Relaxed surfaces of SrSb3O6 (R-3)

Miller indices refer to the conventional cell with roughly a = 9.6 Å, c = 11.3 Å. A slab's termination, or an adsorbate's site, needn't be the most stable one. Unless it was free, the lattice is the bulk crystal's, which may come from another functional.

A (12-32) slab (48 O, 24 Sb and 8 Sr atoms), relaxed in PBEsol with the first 31 atoms held:
80
Lattice="9.3511 0 0 -0.1392 11.5931 0 0 0 26.2944" pbc="T T F"
O 4.904 0.553 10.997
Sb 6.975 1.093 11.136
Sr 4.397 3.768 11.192
Sr 4.328 9.565 11.192
O 8.978 6.083 11.323
O 2.66 2.023 11.467
O 8.342 10.495 11.722
O 6.598 2.922 11.952
Sb 8.102 8.466 11.958
O 2.045 10.604 11.966
Sb 0.94 2.918 12.153
Sb 3.179 0.735 12.957
O 1.935 4.642 13.143
O 6.872 0.73 13.158
Sb 5.229 6.779 13.151
O 4.989 4.751 13.388
O 1.459 1.629 13.643
O 0.089 8.262 13.722
O 4.353 9.162 13.786
Sr 9.003 5.681 13.918
Sb 2.16 8.803 13.862
Sr 8.934 11.477 13.918
O 4.302 2.199 14.049
Sb 6.495 2.559 13.973
O 8.566 3.1 14.113
O 7.196 9.733 14.192
O 3.666 6.611 14.447
Sb 3.426 4.583 14.684
O 6.72 6.72 14.692
O 1.784 10.632 14.677
Sb 5.476 10.627 14.878
O 7.384 9.007 7.088
Sb 5.432 3.431 7.791
Sr 0.223 8.398 8.111
O 5.926 1.366 8.206
O 4.425 5.222 8.446
Sb 2.077 4.704 8.533
O 7.816 6.554 8.473
Sr 8.56 1.779 8.57
Sb 6.72 9.846 8.598
O 4.884 10.342 8.688
O 3.906 2.819 8.904
O 1.612 6.627 8.939
O 8.236 10.969 8.944
Sb 4.178 0.698 9.021
O 1.612 10.385 8.983
O 6.931 3.616 9.146
O 0.11 4.08 9.052
Sb 5.321 6.889 9.142
Sb 8.003 5.235 9.8
O 6.577 8.865 10.275
O 2.317 4.712 10.487
Sb 0.608 10.729 10.544
O 6.22 5.775 10.583
O 3.896 7.237 10.592
O 0.253 8.645 10.588
O 0.28 1.058 10.667
Sb 1.868 6.647 10.992
O 7.417 0.69 15.689
Sb 7.766 8.593 15.733
Sb 0.516 3.244 15.86
O 1.907 8.29 15.896
O 0.508 5.238 16.052
Sr 3.348 1.55 16.393
O 6.052 9.452 16.429
O 8.924 10.171 16.37
O 4.969 4.489 16.637
Sb 6.694 5.53 16.57
Sb 1.549 10.256 16.701
O 3.414 10.728 16.941
O 1.103 0.55 17.039
O 8.574 2.722 17.24
Sb 8.362 0.71 17.387
Sb 1.061 7.101 17.412
Sr 4.236 8.45 17.592
O 5.995 6.841 17.733
O 2.736 3.309 17.816
O 2.85 6.388 17.883
O 1.559 8.999 18.245
Sb 3.886 4.7 18.371

A (12-32) slab (48 O, 24 Sb and 8 Sr atoms), relaxed in PBEsol with the first 32 atoms held:
80
Lattice="9.3511 0 0 -0.1392 11.5931 0 0 0 26.1161" pbc="T T F"
O 4.904 0.553 11.005
Sb 6.975 1.093 11.144
Sr 4.397 3.768 11.2
Sr 4.328 9.565 11.2
O 8.978 6.083 11.332
Sb 1.82 6.443 11.256
O 2.66 2.023 11.475
O 8.342 10.495 11.73
O 6.598 2.922 11.96
Sb 8.102 8.466 11.966
O 2.045 10.604 11.974
Sb 0.94 2.918 12.161
Sb 3.179 0.735 12.965
O 6.872 0.73 13.166
O 1.935 4.642 13.151
Sb 5.229 6.779 13.159
O 4.989 4.751 13.396
O 1.459 1.629 13.651
O 0.089 8.262 13.73
O 4.353 9.162 13.794
Sr 9.003 5.681 13.926
Sb 2.16 8.803 13.87
Sr 8.934 11.477 13.926
Sb 6.495 2.559 13.981
O 4.302 2.199 14.057
O 8.566 3.1 14.121
O 7.196 9.733 14.2
O 3.666 6.611 14.456
Sb 3.426 4.583 14.692
O 6.72 6.72 14.7
O 1.784 10.632 14.685
Sb 5.476 10.627 14.886
O 4.32 2.644 6.546
O 7.527 9.613 7.432
Sb 5.7 3.564 7.682
Sb 3.514 1.435 7.927
Sr 9.218 8.099 8.261
O 2.054 2.659 8.386
Sb 2.016 4.856 8.445
Sr 9.183 1.879 8.568
O 4.619 5.007 8.608
O 7.477 6.408 8.639
O 0.07 4.404 8.737
O 4.5 10.145 8.68
Sb 6.35 10.171 8.749
O 0.797 11.138 8.856
O 4.898 2.358 9.043
O 7.275 0.305 9.286
O 1.613 6.782 9.252
Sb 5.345 6.764 9.35
O 7.301 3.249 9.531
Sb 7.982 5.049 9.931
O 6.587 9.014 10.304
O 2.235 4.619 10.451
O 0.28 8.759 10.56
Sb 0.577 10.757 10.662
O 6.245 5.634 10.784
O 9.077 1.165 11.03
O 3.953 6.965 10.996
Sb 0.543 2.967 15.811
Sb 7.848 8.723 15.808
O 6.829 0.82 15.974
O 0.723 5.68 15.964
O 2.002 8.412 16.072
O 0.664 0.966 16.245
Sb 6.89 5.37 16.449
O 6.076 9.464 16.444
O 8.751 10.404 16.363
Sr 4.481 1.712 16.538
O 5.157 4.333 16.629
Sr 4.419 7.842 16.57
O 3.709 10.992 16.612
Sb 1.773 10.608 16.708
O 8.43 2.798 17.111
Sb 8.246 0.708 17.332
Sb 1.144 6.967 17.283
O 6.196 6.652 17.647
O 2.962 6.227 17.73
O 3.046 3.122 17.845
Sb 4.051 4.635 18.378

A (02-21) slab (36 O, 18 Sb and 6 Sr atoms), relaxed in PBEsol with the first 20 atoms held:
60
Lattice="9.4893 0 0 -4.7446 8.058 0 0 0 26.3451" pbc="T T F"
O 9.084 0.187 11.564
O 0.457 2.979 11.757
O 2.925 4.13 11.804
Sb 3.497 6.196 11.756
Sb -2.587 7.753 11.76
O 1.586 6.885 11.915
Sb 8.15 2.041 12.106
O 6.97 3.891 12.465
O -1.129 6.616 12.659
Sr 4.745 2.551 12.849
O -3.616 6.545 13.038
O 2.52 1.212 13.232
Sb 1.339 3.062 13.592
O 3.159 6.276 13.782
O 6.564 0.973 13.893
O -0.457 2.124 13.94
Sb -2.157 5.408 13.937
Sb 1.248 6.964 13.942
O 0.406 4.916 14.133
Sr 4.745 7.897 14.781
O 4.747 0.789 7.342
O 6.463 3.929 7.413
O -0.23 5.351 7.585
Sb -1.124 3.377 7.722
Sb 1.735 5.28 7.706
Sb -1.625 7.736 7.907
O 7.568 1.329 8.343
O 1.866 1.032 8.497
Sb 5.862 0.635 8.904
O 2.07 6.893 8.875
O 3.934 4.181 9.023
Sr 4.607 7.888 9.133
O 1.324 4.047 9.213
Sb 5.89 4.135 9.267
O -1.628 3.794 9.612
O -3.421 5.979 9.684
O -0.467 7.714 9.657
O 5.487 2.271 10.058
Sb 2.691 2.926 10.124
Sr -0.098 5.347 10.83
O 5.185 3.026 15.132
Sb 6.719 1.98 15.683
O 5.227 5.867 16.034
Sb 3.525 0.468 16.236
Sb 3.499 4.594 16.214
O 1.535 1.027 16.282
O 8.192 0.845 16.48
Sr -0.196 4.843 16.556
O 2.335 6.254 16.707
O 7.295 3.364 16.942
O 5.684 0.861 16.958
O -1.61 6.758 17.025
O 1.639 3.667 17.406
Sb 5.976 5.85 17.857
Sb 2.83 7.697 17.946
O 4.344 4.432 18.02
O 3.359 1.411 18.095
Sb 1.389 1.869 18.06
O 4.764 7.337 18.402
Sr 5.399 2.508 18.63

A (11-23) slab (48 O, 24 Sb and 8 Sr atoms), relaxed in PBEsol with the first 33 atoms held:
80
Lattice="6.6613 0 0 0.0977 14.9819 0 0 0 26.9901" pbc="T T F"
O 5.124 9.265 11.29
O 4.215 11.831 11.39
O 6.654 3.434 11.626
Sb 3.248 13.618 11.703
Sb 1.44 4.843 12.012
Sb 6.193 0.787 12.069
Sr 6.564 12.065 12.141
Sb 0.175 8.361 12.213
Sb 4.928 4.305 12.27
Sb 3.218 10.511 12.58
O 6.376 5.713 12.656
O 1.955 7.238 12.932
O 2.251 12.299 12.893
O 1.342 14.864 12.992
O 0.643 10.011 13.312
O 4.547 14.314 13.369
Sr 3.135 1.591 13.622
O 1.822 3.85 13.875
O 5.725 8.152 13.931
O 5.027 3.299 14.251
O 4.413 10.925 14.312
O 4.117 5.864 14.35
O 6.654 12.45 14.587
Sb 3.15 7.652 14.664
Sb 6.193 9.803 15.03
Sb 1.44 13.858 14.973
Sr 6.466 6.099 15.102
Sb 0.077 2.394 15.174
Sb 4.928 13.321 15.231
Sb 3.12 4.545 15.54
O 6.376 14.729 15.617
O 2.154 6.333 15.854
O 1.244 8.898 15.953
O 5.856 5.168 7.896
O 1.562 14.461 7.904
Sr 3.613 13.357 8.276
Sb 3.877 4.569 8.434
O 4.816 2.787 8.452
O 5.179 0.001 8.568
O 6.638 9.623 8.593
O 4.319 8.058 8.794
Sb 1.293 11.09 8.995
O 6.291 12.314 8.99
Sb 6.124 6.69 9.113
Sr 0.411 3.228 9.15
Sb 4.844 9.884 9.343
Sb 0.288 14.254 9.309
Sb 3.647 1.528 9.505
O 2.73 3.383 9.747
O 4.607 5.631 10.111
O 1.07 5.733 10.084
O 1.779 13.004 10.187
O 0.626 1.012 10.321
Sr 2.845 7.492 10.576
O 1.646 10.159 10.716
O 5.898 14.091 11.064
O 4.386 1.781 11.343
O 2.007 1.532 15.976
O 0.389 4.064 16.261
O 5.677 2.002 16.836
O 5.962 7.649 16.973
Sr 3.388 10.596 16.965
O 4.506 5.314 17.082
O 5.245 12.487 17.137
O 1.483 12.425 17.18
O 3.335 8.196 17.355
O 3.304 14.545 17.467
Sb 1.237 8.095 17.784
Sb 2.441 1.408 17.92
Sb 6.144 3.549 18.023
Sb 4.612 6.963 18.205
Sb 6.576 11.388 18.164
Sr 5.626 14.905 18.235
O 1.364 10.057 18.412
O 1.29 2.844 18.545
O 5.187 10.186 18.532
O 4.026 1.833 18.848
O 1.208 0.185 18.91
Sb 2.205 13.383 18.869
O 0.243 12.769 19.47

A (10-11) slab (24 O, 12 Sb and 4 Sr atoms), relaxed in PBEsol with the first 16 atoms held:
40
Lattice="6.6613 0 0 -0.0977 6.6606 0 0 0 28.6274" pbc="T T F"
O 5.027 4.523 11.806
O 0.643 0.002 12.069
Sb 6.193 1.433 13.041
Sr 3.135 3.182 13.037
Sb 0.077 4.93 13.033
O 5.627 6.361 14.005
O 1.244 1.84 14.268
O 1.857 5.054 14.36
Sb 3.15 0.123 14.785
O 4.449 1.922 14.929
O 6.278 4.112 15.589
Sb 1.342 3.14 16.069
O 4.019 5.687 16.231
Sr 6.368 6.462 16.367
O 2.154 0.577 16.503
Sb 4.83 3.124 16.665
O 2.241 5.449 8.11
Sb 3.843 0.326 8.27
O 5.607 1.456 8.84
Sb 2.176 3.72 9.016
O 0.211 4.018 9.144
O 4.617 5.732 9.583
Sr 0.424 6.482 9.608
O 2.806 0.837 9.901
Sb 5.42 3.024 10.079
O 2.302 4.482 10.887
Sb 3.56 6.077 11.281
O 0.217 2.486 11.466
O 4.528 1.507 12.074
O 6.562 2.177 17.135
O 4.025 1.778 17.922
O 1.847 4.461 17.903
Sb 3.008 6.262 17.949
O 5.067 4.39 18.425
O 0.405 6.509 18.703
Sb 0.04 4.727 19.571
Sr 3.112 3.051 19.663
Sb 6.455 1.122 20.127
O 1.557 1.644 20.589
O 5.945 5.989 20.95
